Relaxed surfaces of HfPt2Ag (Pmmn)

Miller indices refer to the conventional cell with roughly a = 4.8 Å, b = 5.7 Å, c = 4.9 Å. A slab's termination, or an adsorbate's site, needn't be the most stable one. Unless it was free, the lattice is the bulk crystal's, which may come from another functional.

A (001) slab (4 Ag, 4 Hf and 8 Pt atoms), relaxed in r2SCAN:
16
Lattice="4.7244 0 0 0 5.7395 0 0 0 23.0278" pbc="T T F"
Pt 1.181 2.88 7.612
Pt 1.181 5.73 7.612
Ag 3.543 4.305 7.777
Hf 3.543 1.435 8.293
Hf 1.181 4.305 9.898
Ag 1.181 1.435 10.048
Pt 3.543 2.886 10.575
Pt 3.543 5.724 10.575
Pt 1.181 0.016 12.453
Pt 1.181 2.854 12.453
Ag 3.543 4.305 12.98
Hf 3.543 1.435 13.13
Hf 1.181 4.305 14.735
Ag 1.181 1.435 15.25
Pt 3.543 0.01 15.416
Pt 3.543 2.86 15.416

A (001) slab with CO added as an adsorbate (8 Ag, 1 C, 8 Hf, 1 O and 16 Pt atoms), relaxed in r2SCAN with the first 16 atoms held:
34
Lattice="4.7244 5.7395 0 -4.7244 5.7395 0 0 0 23.0278" pbc="T T F"
Pt 1.181 2.88 6.362
Pt -3.543 5.73 6.362
Pt 1.181 5.73 6.362
Pt 1.181 8.619 6.362
Ag -1.181 4.305 6.527
Ag 3.543 4.305 6.527
Hf -1.181 1.435 7.043
Hf -1.181 7.174 7.043
Hf -3.543 4.305 8.648
Hf 1.181 4.305 8.648
Ag 1.181 1.435 8.798
Ag 1.181 7.174 8.798
Pt -1.181 2.886 9.325
Pt -1.181 5.724 9.325
Pt 3.543 5.724 9.325
Pt -1.181 8.625 9.325
Pt 1.192 2.849 11.199
Pt -3.535 5.738 11.206
Pt 1.173 5.739 11.207
Pt 1.17 8.589 11.199
Ag -1.182 4.288 11.725
Ag 3.543 4.339 11.798
Hf -1.182 7.168 11.85
Hf -1.181 1.441 11.862
Hf 1.17 4.24 13.489
Hf 1.19 9.981 13.489
Ag -3.562 7.103 13.947
Ag 1.197 7.104 13.943
Pt -1.182 5.7 14.147
Pt -1.182 2.825 14.176
Pt -1.182 8.492 14.161
Pt 3.541 5.623 14.348
C 3.532 5.437 16.25
O 3.528 5.393 17.393

A (001) slab with CO added as an adsorbate (8 Ag, 1 C, 8 Hf, 1 O and 16 Pt atoms), relaxed in r2SCAN with the first 16 atoms held:
34
Lattice="4.7244 5.7395 0 -4.7244 5.7395 0 0 0 23.0278" pbc="T T F"
Pt 1.181 2.88 6.362
Pt -3.543 5.73 6.362
Pt 1.181 5.73 6.362
Pt 1.181 8.619 6.362
Ag -1.181 4.305 6.527
Ag 3.543 4.305 6.527
Hf -1.181 1.435 7.043
Hf -1.181 7.174 7.043
Hf -3.543 4.305 8.648
Hf 1.181 4.305 8.648
Ag 1.181 1.435 8.798
Ag 1.181 7.174 8.798
Pt -1.181 2.886 9.325
Pt -1.181 5.724 9.325
Pt 3.543 5.724 9.325
Pt -1.181 8.625 9.325
Pt 1.181 2.859 11.202
Pt 1.181 5.75 11.202
Pt -3.543 5.756 11.193
Pt 1.181 8.593 11.193
Ag -1.193 4.305 11.745
Ag -1.17 10.044 11.744
Hf -1.18 1.435 11.877
Hf -1.18 7.175 11.877
Hf 1.18 4.305 13.493
Hf 1.179 10.044 13.547
Ag -3.545 7.171 13.971
Ag 1.18 7.177 13.971
Pt -1.166 2.853 14.176
Pt -1.166 5.757 14.176
Pt 3.526 5.755 14.175
Pt -1.198 8.593 14.175
C -3.503 4.305 15.826
O -3.48 4.305 16.965

A (001) slab with CO added as an adsorbate (8 Ag, 1 C, 8 Hf, 1 O and 16 Pt atoms), relaxed in r2SCAN with the first 16 atoms held:
34
Lattice="4.7244 5.7395 0 -4.7244 5.7395 0 0 0 23.0278" pbc="T T F"
Pt 1.181 2.88 6.362
Pt -3.543 5.73 6.362
Pt 1.181 5.73 6.362
Pt 1.181 8.619 6.362
Ag -1.181 4.305 6.527
Ag 3.543 4.305 6.527
Hf -1.181 1.435 7.043
Hf -1.181 7.174 7.043
Hf -3.543 4.305 8.648
Hf 1.181 4.305 8.648
Ag 1.181 1.435 8.798
Ag 1.181 7.174 8.798
Pt -1.181 2.886 9.325
Pt -1.181 5.724 9.325
Pt 3.543 5.724 9.325
Pt -1.181 8.625 9.325
Pt 1.178 2.862 11.216
Pt -3.547 5.747 11.217
Pt 1.182 5.747 11.218
Pt 1.182 8.601 11.217
Ag -1.184 4.285 11.736
Ag 3.541 4.324 11.737
Hf -1.182 1.435 11.819
Hf -1.183 7.174 11.824
Hf 1.176 4.302 13.501
Hf 1.178 10.043 13.501
Ag -3.53 7.173 13.863
Ag 1.158 7.173 13.863
Pt -1.186 2.894 14.231
Pt 3.538 5.713 14.23
Pt -1.185 5.757 14.152
Pt -1.186 8.589 14.155
C 3.532 7.173 15.645
O 3.528 7.171 16.814
